Relaxed point defects in PtMgCdO4 (Cc)

Each is one defect in a periodic cell, named by the atoms that it adds and removes. Nearby atoms may have rearranged, and its site needn't be the most stable one. Unless it was free, the lattice is the bulk crystal's, which may come from another functional.

One O vacancy (Cd12Mg12O47Pt12, charge +2), loosely relaxed in r2SCAN:
83
Lattice="0 8.8409 0 8.8485 0 -0.017 -4.2506 0 -13.1058" pbc="T T T"
O 3.666 2.388 -13.054
O -3.356 4.244 -12.958
O -0.769 6.826 -13.035
O 1.082 8.65 -12.987
Cd 0.417 3.189 -12.143
Cd 4.643 7.778 -11.925
O -3.301 2.388 -11.092
O 3.458 4.198 -11.146
O 1.018 6.683 -11.121
O -0.79 8.777 -11.123
O 3.304 0.113 -10.854
Mg 3.464 2.116 -10.912
Mg -3.45 4.387 -10.876
Mg -0.967 6.847 -10.901
Mg 1.301 8.794 -10.896
O -2.921 6.339 -10.818
O 1.372 2.028 -10.725
Cd -2.065 1.116 -9.874
Cd 2.325 5.507 -9.879
O 3.262 2.052 -8.857
O 5.891 4.534 -8.948
O -1.104 6.391 -8.937
O 1.391 0.17 -8.848
Pt 5.715 6.565 -8.821
Mg 3.447 8.833 -8.846
Pt 1.244 2.188 -8.736
O 5.558 8.604 -8.665
O -0.8 2.365 -8.583
O 1.062 4.231 -8.607
O 3.673 6.719 -8.646
Mg -0.996 4.428 -8.525
Cd 4.523 3.348 -7.717
Cd 0.091 7.765 -7.71
O 5.499 6.79 -6.767
O 1.057 2.388 -6.68
O 3.643 8.647 -6.745
Pt 5.659 0.002 -6.614
O -0.797 4.241 -6.558
Pt 3.444 6.628 -6.595
O -1.179 0.189 -6.467
O 5.836 2.015 -6.502
Pt -0.996 2.206 -6.524
Pt 1.235 4.437 -6.547
O 3.246 4.61 -6.477
O 1.424 6.448 -6.497
Cd 2.364 0.992 -5.358
Cd 6.716 5.494 -5.278
O 5.77 0.184 -4.621
O 1.368 4.626 -4.565
O 3.273 6.529 -4.592
O -1.177 2.086 -4.532
Mg -0.989 0.031 -4.356
Mg 5.603 2.249 -4.356
Mg 3.425 4.45 -4.364
Mg 1.205 6.704 -4.355
O 5.409 4.246 -4.304
O 1.01 8.698 -4.291
O 3.523 2.368 -4.195
O -0.876 6.812 -4.19
Cd 0.096 3.378 -3.386
Cd 4.507 7.816 -3.393
Mg 1.127 0.007 -2.298
O 5.362 2.369 -2.269
O 3.505 4.241 -2.288
Mg 5.553 4.428 -2.331
O 0.948 6.799 -2.29
O 7.937 8.661 -2.317
Pt 3.349 2.234 -2.216
Pt 7.791 6.658 -2.225
O 3.218 0.187 -2.056
O 7.657 4.613 -2.075
O 5.738 6.543 -2.059
O 1.299 2.106 -2.034
Cd 6.619 1.017 -1.209
Cd 2.161 5.465 -1.209
O 5.698 4.623 -0.212
O 1.3 0.2 -0.147
O 3.135 2.059 -0.134
O 7.555 6.449 -0.149
Pt 3.317 0.01 -0.026
Pt 1.084 2.22 -0.005
Pt 7.719 4.406 -0.049
Pt 5.505 6.639 -0.03

One O vacancy (Cd12Mg12O47Pt12, charge +1, atomic moments summing to 0.5 μB), loosely relaxed in r2SCAN:
83
Lattice="0 8.8409 0 8.8485 0 -0.017 -4.2506 0 -13.1058" pbc="T T T"
O 3.675 2.379 -13.058
O -3.35 4.225 -12.973
O -0.752 6.812 -13.032
O 1.088 8.639 -13.003
Cd 4.638 7.785 -11.921
Cd 0.055 3.515 -11.808
O -3.325 2.354 -11.096
O 3.521 4.213 -11.137
O 1.063 6.73 -11.112
O -0.797 8.734 -11.127
Mg 1.287 0 -10.927
O 3.294 0.133 -10.871
Mg 3.43 2.141 -10.939
Mg -3.366 4.369 -10.905
Mg -0.941 6.779 -10.925
O 1.338 2.09 -10.758
O -2.929 6.355 -10.815
Cd -2.047 1.114 -9.905
Cd 2.335 5.494 -9.91
O 1.389 0.18 -8.869
O 3.26 2.058 -8.874
O 5.89 4.539 -8.946
O -1.104 6.398 -8.934
Mg 3.445 8.839 -8.871
Pt 1.245 2.196 -8.762
Pt 5.716 6.57 -8.826
O 3.671 6.721 -8.651
O 5.561 8.611 -8.671
O -0.799 2.353 -8.582
O 1.081 4.237 -8.604
Mg -0.98 4.417 -8.597
Cd 4.521 3.352 -7.737
Cd 0.094 7.771 -7.732
O 5.499 6.79 -6.766
O 3.641 8.651 -6.756
O 1.061 2.387 -6.68
Pt 5.659 0.001 -6.619
O -0.797 4.241 -6.598
Pt 1.234 4.435 -6.552
Pt 3.444 6.632 -6.599
O -1.177 0.186 -6.465
O 5.838 2.016 -6.511
Pt -0.989 2.207 -6.53
O 3.249 4.612 -6.475
O 1.423 6.45 -6.502
Cd 2.359 0.99 -5.354
Cd 6.727 5.478 -5.287
O 5.77 0.178 -4.625
O 1.364 4.622 -4.567
O 3.275 6.532 -4.595
O -1.17 2.087 -4.534
Mg 5.605 2.25 -4.362
Mg 3.429 4.446 -4.362
Mg -0.99 0.026 -4.347
O 5.417 4.25 -4.295
Mg 1.206 6.694 -4.347
O 1.011 8.689 -4.284
O 3.526 2.364 -4.209
O -0.876 6.802 -4.188
Cd 0.102 3.375 -3.37
Cd 4.523 7.802 -3.381
O 5.372 2.348 -2.307
O 3.497 4.236 -2.312
Mg 5.543 4.399 -2.291
O 0.956 6.775 -2.281
O 7.932 8.652 -2.307
Mg 1.13 8.833 -2.285
Pt 3.36 2.225 -2.219
Pt 7.79 6.643 -2.218
O 3.227 0.179 -2.061
O 7.645 4.596 -2.069
O 5.738 6.513 -2.052
O 1.31 2.096 -2.036
Cd 6.613 1.036 -1.185
Cd 2.191 5.45 -1.165
O 1.307 0.184 -0.15
O 5.691 4.588 -0.151
O 3.156 2.053 -0.136
O 7.566 6.437 -0.146
Pt 3.328 0.005 -0.029
Pt 1.101 2.203 -0.006
Pt 7.715 4.392 -0.038
Pt 5.521 6.618 -0.019

One Mg vacancy (Cd12Mg11O48Pt12, charge -2), loosely relaxed in r2SCAN:
83
Lattice="0 8.8409 0 8.8485 0 -0.017 -4.2506 0 -13.1058" pbc="T T T"
O -3.474 4.148 -13.055
Pt 1.295 6.635 -13.113
O -0.681 6.926 -13.093
O 3.637 2.317 -13.05
O 1.144 8.68 -12.981
Cd 4.592 7.846 -11.96
O -1.347 4.787 -11.711
Cd 0.155 3.432 -11.638
O 3.576 4.184 -11.17
O -0.777 8.681 -11.155
O -3.299 2.306 -11.115
O 1.107 6.712 -11.105
Mg -3.152 4.409 -10.955
Mg -0.983 6.586 -10.95
Mg 3.485 2.141 -10.891
Mg 1.286 8.784 -10.875
O 3.284 0.144 -10.835
O -3.085 6.506 -10.789
O 1.391 2.035 -10.719
Cd -2.01 1.058 -9.887
Cd 2.402 5.45 -9.896
O 5.662 4.669 -9.004
O -1.235 6.627 -8.984
Mg 3.436 0.009 -8.829
O 1.399 0.128 -8.827
O 3.307 2.048 -8.837
Pt 5.643 6.641 -8.823
Pt 1.274 2.158 -8.717
O 1.237 4.171 -8.582
O 3.581 6.77 -8.596
O 5.515 8.704 -8.605
O -0.738 2.188 -8.544
Cd 4.566 3.406 -7.752
Cd 0.038 7.725 -7.741
O 1.083 2.363 -6.658
O 5.47 6.822 -6.721
O 3.617 8.68 -6.703
Pt 5.646 0.024 -6.572
O -0.758 4.201 -6.595
Pt 1.236 4.414 -6.572
Pt 3.419 6.649 -6.566
O 5.854 2.041 -6.486
Pt -0.969 2.208 -6.535
O 1.398 6.436 -6.483
O -1.188 0.167 -6.415
O 3.263 4.63 -6.447
Cd 6.771 5.43 -5.399
Cd 2.336 0.999 -5.32
O 5.776 0.205 -4.562
O 1.35 4.618 -4.563
O 3.254 6.535 -4.55
O -1.169 2.095 -4.502
Mg 5.621 2.293 -4.362
Mg 3.415 4.468 -4.359
Mg -0.984 0.022 -4.331
O 5.419 4.302 -4.286
Mg 1.196 6.649 -4.311
O 3.533 2.386 -4.216
O -0.888 6.779 -4.177
O 1.019 8.653 -4.248
Cd 0.1 3.397 -3.36
Cd 4.527 7.787 -3.378
O 5.364 2.385 -2.305
O 3.461 4.268 -2.318
Mg 5.507 4.435 -2.282
O 7.974 8.622 -2.277
Mg 1.167 8.773 -2.261
Pt 3.349 2.254 -2.219
Pt 7.814 6.606 -2.203
O 0.997 6.687 -2.218
O 3.254 0.209 -2.08
O 1.3 2.067 -2.064
O 7.593 4.571 -2.089
O 5.754 6.533 -2.05
Cd 6.607 1.035 -1.236
Cd 2.288 5.385 -0.888
O 1.354 0.157 -0.166
O 3.133 2.086 -0.149
O 5.648 4.611 -0.144
O 7.588 6.388 -0.14
Pt 3.378 0.046 -0.036
Pt 1.082 2.174 -0.022
Pt 7.667 4.337 -0.049

One Mg vacancy (Cd12Mg11O48Pt12, charge -1, atomic moments summing to 0.9 μB), loosely relaxed in r2SCAN:
83
Lattice="0 8.8409 0 8.8485 0 -0.017 -4.2506 0 -13.1058" pbc="T T T"
O 3.637 2.32 -13.053
O -3.47 4.151 -13.057
O -0.682 6.923 -13.092
O 1.141 8.679 -12.986
Cd 4.587 7.846 -11.971
Cd 0.159 3.424 -11.684
O -1.345 4.784 -11.674
O 3.577 4.187 -11.167
O -0.776 8.682 -11.15
O -3.308 2.314 -11.11
O 1.102 6.722 -11.102
Mg -3.159 4.408 -10.969
Mg -0.98 6.593 -10.965
Mg 3.481 2.141 -10.908
Mg 1.288 8.79 -10.891
O 3.286 0.143 -10.828
O -3.084 6.506 -10.778
O 1.388 2.041 -10.714
Cd -2.026 1.06 -9.916
Cd 2.401 5.468 -9.927
O 5.633 4.683 -8.987
O -1.249 6.653 -8.967
Mg 3.438 0.007 -8.836
O 1.391 0.149 -8.829
O 3.291 2.057 -8.838
Pt 5.652 6.632 -8.818
Pt 1.275 2.165 -8.715
O 1.276 4.159 -8.569
O 3.606 6.758 -8.603
O 5.527 8.678 -8.613
O -0.722 2.147 -8.535
Cd 4.551 3.389 -7.724
Cd 0.056 7.743 -7.717
O 1.087 2.362 -6.653
O 5.477 6.816 -6.713
O 3.623 8.674 -6.713
Pt 5.651 0.021 -6.575
O -0.755 4.194 -6.578
Pt 1.231 4.413 -6.568
Pt 3.425 6.645 -6.566
O 5.858 2.038 -6.495
Pt -0.962 2.203 -6.532
O 1.402 6.433 -6.493
O -1.186 0.174 -6.414
O 3.252 4.628 -6.446
Cd 6.768 5.437 -5.366
Cd 2.35 0.987 -5.305
O 5.773 0.205 -4.572
O 1.339 4.618 -4.578
O 3.254 6.538 -4.56
O -1.169 2.107 -4.519
Mg 5.614 2.29 -4.359
Mg 3.412 4.468 -4.351
Mg -0.985 0.023 -4.323
O 5.413 4.295 -4.291
Mg 1.196 6.655 -4.306
O 1.015 8.655 -4.252
O 3.531 2.389 -4.217
O -0.883 6.783 -4.178
Cd 4.527 7.789 -3.371
Cd 0.104 3.394 -3.348
O 5.361 2.382 -2.308
O 3.458 4.265 -2.318
Mg 5.506 4.431 -2.28
O 7.971 8.623 -2.278
Mg 1.164 8.773 -2.258
Pt 3.348 2.251 -2.219
Pt 7.813 6.608 -2.204
O 0.995 6.687 -2.223
O 3.252 0.207 -2.076
O 1.299 2.066 -2.059
O 7.596 4.572 -2.088
O 5.754 6.531 -2.049
Cd 6.606 1.035 -1.237
Cd 2.285 5.391 -0.897
O 1.353 0.158 -0.163
O 3.132 2.083 -0.15
Pt 7.669 4.34 -0.05
O 5.653 4.612 -0.146
O 7.588 6.39 -0.143
Pt 3.376 0.045 -0.035
Pt 1.081 2.175 -0.023
Pt 5.546 6.636 -0.01

One Cd vacancy (Cd11Mg12O48Pt12, charge -2), loosely relaxed in r2SCAN:
83
Lattice="0 8.8409 0 8.8485 0 -0.017 -4.2506 0 -13.1058" pbc="T T T"
O 3.686 2.363 -13.083
O -0.757 6.797 -13.06
O -3.363 4.216 -13.014
O 1.091 8.607 -12.994
Cd 0.139 3.305 -11.872
O -3.292 2.24 -11.173
O 3.607 4.179 -11.155
O -0.921 8.639 -11.176
O 1.08 6.72 -11.109
Cd -3.269 8.75 -10.979
Mg 3.49 2.114 -10.925
Mg -3.157 4.346 -10.919
O -1.162 4.575 -10.895
Mg -0.989 6.567 -10.918
Mg 1.332 8.778 -10.919
O 3.382 0.108 -10.828
O 1.416 2.002 -10.777
O -3.08 6.484 -10.7
Cd 2.434 5.506 -9.976
O 1.402 0.165 -8.854
O 3.267 2.047 -8.858
Mg -1.017 4.34 -8.898
O 5.797 4.543 -8.884
Pt 1.232 2.181 -8.785
O -1.179 6.402 -8.838
Mg 3.44 8.837 -8.843
O 1.106 4.235 -8.659
Pt 5.66 6.566 -8.74
O -0.791 2.285 -8.608
O 3.61 6.726 -8.58
O 5.535 8.594 -8.605
Cd -0.022 7.843 -7.824
Cd 4.5 3.338 -7.736
O 1.043 2.402 -6.717
O -0.821 4.241 -6.746
O 3.604 8.668 -6.707
Pt 5.632 0.01 -6.59
Pt -1.007 2.217 -6.594
Pt 1.196 4.453 -6.616
Pt 3.392 6.646 -6.559
O 5.441 6.802 -6.643
O 5.824 2.029 -6.505
O 3.212 4.624 -6.461
O 1.363 6.472 -6.534
O -1.203 0.195 -6.432
Cd 2.304 1.026 -5.36
Cd 6.762 5.421 -5.368
O 5.75 0.215 -4.577
O 1.31 4.632 -4.613
O -1.195 2.115 -4.548
O 3.211 6.534 -4.546
Mg 5.607 2.272 -4.37
Mg 3.398 4.466 -4.367
Mg 1.147 6.697 -4.38
Mg -1.023 0.045 -4.349
O 3.521 2.392 -4.251
O 5.404 4.28 -4.293
O 0.978 8.696 -4.292
O -0.923 6.803 -4.21
Cd 0.081 3.38 -3.388
Cd 4.529 7.778 -3.391
Pt 3.36 2.218 -2.257
O 5.383 2.343 -2.307
O 3.478 4.244 -2.317
Mg 5.529 4.394 -2.287
O 0.935 6.756 -2.326
O 7.909 8.645 -2.328
Mg 1.112 8.813 -2.282
Pt 7.769 6.632 -2.214
O 3.228 0.181 -2.128
O 1.32 2.086 -2.125
O 7.622 4.588 -2.087
O 5.721 6.489 -2.056
Cd 6.62 1.01 -1.146
Cd 2.166 5.476 -1.144
O 1.313 0.178 -0.191
O 3.161 2.02 -0.204
O 5.695 4.556 -0.163
O 7.555 6.415 -0.159
Pt 1.104 2.191 -0.056
Pt 3.321 8.808 -0.054
Pt 7.726 4.389 -0.044
Pt 5.528 6.588 -0.013

One Cd vacancy (Cd11Mg12O48Pt12, charge -1, atomic moments summing to 0.9 μB), loosely relaxed in r2SCAN:
83
Lattice="0 8.8409 0 8.8485 0 -0.017 -4.2506 0 -13.1058" pbc="T T T"
O 3.681 2.361 -13.083
O -0.76 6.801 -13.059
O -3.365 4.213 -13.012
O 1.089 8.611 -12.991
Cd 0.137 3.316 -11.879
O -3.299 2.21 -11.182
O 3.617 4.188 -11.152
O -0.954 8.643 -11.18
O 1.076 6.733 -11.106
Cd -3.24 8.774 -10.962
Mg 3.484 2.148 -10.932
Mg -3.163 4.354 -10.923
O -1.178 4.578 -10.891
Mg -0.979 6.563 -10.921
Mg 1.328 8.772 -10.926
O 3.411 0.13 -10.789
O 1.42 1.987 -10.783
O -3.083 6.535 -10.694
Cd 2.426 5.504 -9.971
O 1.403 0.163 -8.875
O 3.257 2.056 -8.871
Mg -1.02 4.348 -8.893
O 5.787 4.552 -8.89
Pt 1.23 2.172 -8.792
O -1.178 6.413 -8.844
Mg 3.445 8.837 -8.796
O 1.106 4.22 -8.671
Pt 5.662 6.573 -8.742
O -0.78 2.282 -8.616
O 3.613 6.727 -8.585
O 5.542 8.592 -8.606
Cd 0 7.825 -7.798
Cd 4.505 3.339 -7.724
O -0.821 4.235 -6.754
O 1.047 2.392 -6.73
O 5.45 6.793 -6.657
O 3.608 8.665 -6.696
Pt 5.636 0.006 -6.585
Pt -1.001 2.211 -6.599
Pt 1.198 4.442 -6.622
Pt 3.399 6.641 -6.559
O 5.828 2.022 -6.511
O 3.212 4.622 -6.466
O 1.371 6.462 -6.536
O -1.2 0.189 -6.437
Cd 6.769 5.413 -5.362
Cd 2.305 1.026 -5.345
O 5.748 0.211 -4.583
O -1.192 2.113 -4.563
O 1.309 4.624 -4.623
O 3.213 6.53 -4.552
Mg -1.021 0.038 -4.35
Mg 5.606 2.273 -4.373
Mg 3.398 4.463 -4.368
Mg 1.146 6.691 -4.378
O 5.403 4.277 -4.298
O 0.979 8.691 -4.292
O 3.521 2.391 -4.244
O -0.924 6.799 -4.207
Cd 0.076 3.381 -3.392
Cd 4.527 7.774 -3.392
Pt 3.359 2.221 -2.253
O 5.377 2.346 -2.309
O 3.476 4.242 -2.317
Mg 5.527 4.397 -2.292
O 0.932 6.754 -2.325
O 7.906 8.643 -2.328
Mg 1.107 8.808 -2.285
Pt 7.768 6.631 -2.213
O 3.231 0.18 -2.111
O 1.315 2.09 -2.112
O 7.621 4.586 -2.081
O 5.718 6.491 -2.049
Cd 6.612 1.013 -1.167
Cd 2.164 5.474 -1.154
O 1.304 0.177 -0.183
O 3.157 2.022 -0.197
O 5.693 4.559 -0.157
O 7.553 6.417 -0.155
Pt 1.102 2.189 -0.061
Pt 3.316 8.812 -0.055
Pt 7.722 4.392 -0.044
Pt 5.528 6.588 -0.013

One Pt vacancy (Cd12Mg12O48Pt11, charge -4), loosely relaxed in r2SCAN:
83
Lattice="0 8.8409 0 8.8485 0 -0.017 -4.2506 0 -13.1058" pbc="T T T"
Pt 3.499 4.403 -13.066
O -0.718 6.736 -13.066
O 1.167 8.637 -13.022
O 3.473 2.445 -12.87
O -3.389 4.415 -12.843
Cd 0.112 3.3 -12.02
Cd 4.689 7.897 -11.983
O -0.798 8.639 -11.182
O 3.581 4.28 -11.074
O 1.096 6.759 -11.108
Mg -0.963 6.559 -10.958
Mg 1.298 8.818 -10.953
Mg 3.484 2.171 -10.896
Mg -3.147 4.374 -10.88
O 3.301 0.116 -10.824
O -1.101 4.555 -10.833
O 1.338 2.028 -10.728
O -3.02 6.511 -10.696
Cd -2.081 1.095 -10.162
O 5.331 2.533 -10.224
Cd 2.357 5.523 -9.914
O 1.338 0.146 -8.864
Mg -0.991 4.424 -8.866
Mg 3.429 0.021 -8.849
O 3.115 2.002 -8.791
Pt 1.159 2.158 -8.758
O 5.879 4.745 -8.773
O -1.129 6.528 -8.848
Pt 5.705 6.702 -8.748
O -0.882 2.324 -8.593
O 1.081 4.217 -8.634
O 3.641 6.786 -8.601
O 5.522 8.743 -8.604
Cd 4.613 3.25 -8.037
Cd 0.058 7.822 -7.656
O 1.011 2.386 -6.678
O -0.796 4.266 -6.721
O 5.471 6.867 -6.663
O 3.586 8.681 -6.681
Pt 5.609 0.07 -6.567
Pt -1.032 2.251 -6.55
Pt 1.236 4.424 -6.603
Pt 3.431 6.641 -6.574
O 5.797 2.084 -6.479
O 3.266 4.601 -6.532
O 1.415 6.435 -6.531
O -1.227 0.236 -6.419
Cd 6.742 5.425 -5.388
Cd 2.282 1.076 -5.238
O 5.764 0.218 -4.567
O 1.346 4.603 -4.614
O 3.257 6.502 -4.572
O -1.166 2.146 -4.534
Mg 3.433 4.431 -4.381
Mg 1.173 6.642 -4.381
O 0.959 8.597 -4.395
Mg -1.01 0.046 -4.332
Mg 5.632 2.295 -4.333
O 3.595 2.399 -4.301
O 5.435 4.311 -4.259
O -0.926 6.78 -4.231
Cd 4.573 7.736 -3.387
Cd 0.152 3.372 -3.251
O 1.439 1.941 -2.445
O 0.963 6.706 -2.385
Pt 3.405 2.178 -2.274
O 5.461 2.356 -2.313
O 3.492 4.213 -2.33
O 7.924 8.641 -2.339
Mg 1.146 8.821 -2.263
Mg 5.555 4.375 -2.241
Pt 7.803 6.622 -2.232
O 3.296 0.124 -2.137
O 7.661 4.587 -2.033
O 5.753 6.482 -2.047
Cd 6.743 1.128 -1.092
Cd 2.121 5.363 -1.113
O 3.332 1.937 -0.27
O 1.4 8.723 -0.282
O 5.688 4.586 -0.157
O 7.609 6.496 -0.173
Pt 3.36 8.783 -0.098
Pt 5.553 6.61 -0.016

One Pt vacancy (Cd12Mg12O48Pt11, charge -3, atomic moments summing to 0.9 μB), loosely relaxed in r2SCAN:
83
Lattice="0 8.8409 0 8.8485 0 -0.017 -4.2506 0 -13.1058" pbc="T T T"
Pt 3.502 4.39 -13.077
O -0.719 6.751 -13.065
O 1.162 8.632 -13.021
O 3.437 2.457 -12.901
O -3.41 4.441 -12.857
Cd 0.128 3.323 -11.985
Cd 4.685 7.893 -11.969
O -0.798 8.644 -11.181
O 3.574 4.271 -11.088
O 1.098 6.752 -11.111
Mg 3.478 2.165 -10.89
Mg -3.151 4.378 -10.869
Mg -0.964 6.566 -10.945
Mg 1.294 8.812 -10.941
O 3.294 0.12 -10.834
O -1.112 4.564 -10.84
O 1.338 2.026 -10.731
O -3.024 6.508 -10.699
O 5.332 2.526 -10.271
Cd -2.076 1.092 -10.127
Cd 2.361 5.52 -9.905
Mg 3.43 0.018 -8.852
O 1.34 0.149 -8.862
Mg -0.992 4.428 -8.861
O 3.119 2.002 -8.797
Pt 1.163 2.161 -8.757
O 5.875 4.738 -8.78
O -1.133 6.527 -8.85
Pt 5.703 6.696 -8.748
O -0.878 2.328 -8.589
O 1.082 4.219 -8.633
O 3.64 6.782 -8.602
O 5.523 8.737 -8.605
Cd 4.609 3.251 -8.036
Cd 0.057 7.819 -7.662
O 1.014 2.389 -6.68
O -0.796 4.266 -6.716
O 5.473 6.865 -6.667
O 3.594 8.677 -6.689
Pt 5.615 0.07 -6.571
Pt 1.237 4.427 -6.602
Pt 3.432 6.638 -6.576
O 5.798 2.083 -6.483
Pt -1.031 2.25 -6.55
O 3.266 4.599 -6.53
O 1.416 6.439 -6.527
O -1.222 0.235 -6.418
Cd 6.739 5.427 -5.39
Cd 2.298 1.058 -5.287
O 5.764 0.222 -4.567
O 1.352 4.609 -4.612
O 3.258 6.505 -4.57
O -1.169 2.142 -4.529
Mg 3.431 4.437 -4.383
Mg 1.176 6.655 -4.384
O 0.973 8.625 -4.362
Mg -1.008 0.046 -4.335
Mg 5.625 2.293 -4.349
O 3.566 2.392 -4.262
O 5.431 4.302 -4.26
O -0.923 6.783 -4.228
Cd 4.575 7.736 -3.395
Cd 0.153 3.374 -3.289
O 1.451 1.972 -2.387
O 0.962 6.707 -2.382
Pt 3.397 2.179 -2.253
O 5.427 2.347 -2.314
O 3.493 4.209 -2.312
Mg 5.557 4.382 -2.256
O 7.93 8.637 -2.332
Mg 1.149 8.812 -2.267
Pt 7.804 6.619 -2.234
O 3.294 0.128 -2.131
O 7.666 4.577 -2.042
O 5.754 6.481 -2.046
Cd 6.718 1.1 -1.119
Cd 2.133 5.391 -1.121
O 3.376 1.934 -0.273
O 1.412 8.703 -0.275
O 5.705 4.581 -0.16
O 7.608 6.474 -0.169
Pt 3.362 8.787 -0.09
Pt 5.555 6.608 -0.013

One interstitial O atom (Cd12Mg12O49Pt12, charge -2), loosely relaxed in r2SCAN:
85
Lattice="0 8.8409 0 8.8485 0 -0.017 -4.2506 0 -13.1058" pbc="T T T"
Pt -3.104 2.262 -13.103
O -0.875 6.735 -13.107
O -3.277 4.311 -12.963
O 3.058 0.585 -12.104
Cd 0.256 3.417 -11.885
Cd 4.532 7.879 -11.843
O 0.909 6.524 -11.262
O 3.611 4.245 -11.159
O -0.805 8.59 -11.15
Mg 3.423 2.201 -11.06
O -3.343 2.303 -11.086
Mg 1.431 8.684 -11.033
Mg -3.162 4.375 -10.868
Mg -1.033 6.518 -10.948
O -1.175 4.484 -10.823
O 1.379 1.984 -10.724
O -3.058 6.45 -10.683
O 3.048 7.75 -10.316
Cd 2.45 5.668 -9.989
Cd -2.011 1.03 -9.948
O 3.285 1.93 -8.942
Mg -0.933 4.421 -8.853
O -1.113 6.462 -8.867
O 1.353 0.197 -8.812
Pt 1.265 2.184 -8.763
O 5.853 4.557 -8.8
Pt 5.712 6.569 -8.699
Mg 3.388 8.695 -8.701
O -0.779 2.331 -8.602
O 1.187 4.264 -8.61
O 5.534 8.62 -8.6
O 3.716 6.56 -8.349
Cd 4.429 3.339 -7.801
Cd 0.105 7.746 -7.705
O 1.06 2.4 -6.671
O -0.77 4.255 -6.722
Pt 5.665 0.009 -6.565
Pt -0.993 2.232 -6.572
Pt 1.252 4.439 -6.554
O 5.546 6.795 -6.6
O 3.643 8.612 -6.619
O -1.176 0.212 -6.452
O 5.823 2.034 -6.529
O 3.271 4.556 -6.354
O 1.461 6.445 -6.425
Pt 3.492 6.579 -6.4
Cd 2.332 1.033 -5.328
Cd 6.807 5.39 -5.311
O 5.776 0.21 -4.582
O -1.173 2.125 -4.566
O 1.339 4.609 -4.543
Mg -1.005 0.052 -4.357
Mg 5.617 2.246 -4.352
O 3.227 6.501 -4.362
O 5.443 4.232 -4.285
Mg 3.436 4.439 -4.287
Mg 1.192 6.711 -4.312
O 0.989 8.724 -4.276
O 3.539 2.365 -4.186
O -0.873 6.819 -4.245
Cd 0.089 3.355 -3.345
Cd 4.527 7.856 -3.33
O 7.869 8.707 -2.369
Mg 1.062 0.033 -2.254
O 5.42 2.276 -2.298
O 3.564 4.195 -2.263
Mg 5.6 4.356 -2.293
Pt 7.75 6.697 -2.258
O 0.914 6.839 -2.283
Pt 3.4 2.188 -2.188
O 5.723 6.472 -2.159
O 3.149 0.164 -2.075
O 7.683 4.654 -2.104
O 1.352 2.138 -2.031
Cd 2.151 5.439 -1.29
Cd 6.65 1.033 -0.993
O 5.769 4.523 -0.224
O 7.472 6.546 -0.215
O 1.23 0.239 -0.134
O 3.216 1.978 -0.118
O 8.039 2.581 -0.089
Pt 7.801 4.507 -0.061
Pt 5.42 6.54 -0.113
O 5.179 8.506 -0.024
Pt 3.24 8.762 -0.039

One interstitial O atom (Cd12Mg12O49Pt12, charge -1, atomic moments summing to 0.9 μB), loosely relaxed in r2SCAN:
85
Lattice="0 8.8409 0 8.8485 0 -0.017 -4.2506 0 -13.1058" pbc="T T T"
O -0.839 6.744 -13.097
O 0.956 8.532 -13.074
O -3.297 4.278 -12.969
O 3.135 0.524 -11.994
Cd 0.232 3.4 -11.89
Cd 4.651 7.809 -11.918
O 3.611 4.249 -11.153
O 0.937 6.582 -11.209
O -3.343 2.295 -11.096
O -0.829 8.596 -11.147
Mg 3.438 2.215 -11.006
Mg 1.349 8.708 -10.98
Mg -3.153 4.363 -10.872
Mg -1.02 6.519 -10.933
O -1.165 4.495 -10.824
O 1.383 1.989 -10.734
O -3.044 6.427 -10.695
O 3.117 7.88 -10.399
Cd 2.442 5.657 -9.997
Cd -2.018 1.042 -9.932
O 3.282 1.962 -8.933
O -1.14 6.469 -8.852
O 1.353 0.194 -8.827
Pt 1.258 2.192 -8.768
Mg -0.949 4.423 -8.846
O 5.837 4.567 -8.811
Pt 5.69 6.578 -8.719
Mg 3.4 8.764 -8.701
O -0.783 2.333 -8.6
O 1.171 4.262 -8.62
O 5.527 8.632 -8.605
O 3.677 6.613 -8.426
Cd 4.449 3.34 -7.771
Cd 0.085 7.763 -7.7
O 1.06 2.398 -6.686
O -0.78 4.254 -6.718
Pt 5.653 0.014 -6.566
Pt -0.994 2.232 -6.564
Pt 1.241 4.436 -6.564
O 5.516 6.801 -6.631
O 3.629 8.631 -6.635
O 5.826 2.034 -6.515
O 1.44 6.447 -6.45
Pt 3.464 6.601 -6.451
O -1.188 0.211 -6.446
O 3.258 4.58 -6.386
Cd 2.325 1.039 -5.319
Cd 6.786 5.4 -5.325
O 5.774 0.203 -4.581
O -1.17 2.117 -4.561
O 1.344 4.61 -4.557
O 3.24 6.509 -4.435
Mg -1.009 0.043 -4.349
Mg 5.622 2.245 -4.338
O 5.441 4.236 -4.278
Mg 3.438 4.438 -4.307
Mg 1.186 6.699 -4.328
O 0.986 8.707 -4.284
O 3.547 2.363 -4.185
O -0.885 6.807 -4.225
Cd 0.093 3.363 -3.358
Cd 4.532 7.83 -3.343
Mg 1.084 0.017 -2.278
O 5.417 2.276 -2.27
O 3.553 4.2 -2.27
Mg 5.589 4.356 -2.287
O 0.925 6.815 -2.285
O 7.884 8.685 -2.346
Pt 3.394 2.193 -2.192
Pt 7.761 6.673 -2.245
O 3.175 0.161 -2.075
O 7.674 4.63 -2.093
O 5.727 6.477 -2.116
O 1.343 2.128 -2.042
Cd 2.16 5.431 -1.26
Cd 6.654 0.991 -0.995
O 1.252 0.223 -0.171
O 5.757 4.538 -0.204
O 7.507 6.5 -0.189
O 3.187 1.983 -0.122
O 8.006 2.523 -0.064
Pt 7.783 4.469 -0.056
Pt 5.448 6.555 -0.076
Pt 1.13 2.239 -0.007
Pt 3.257 8.769 -0.04
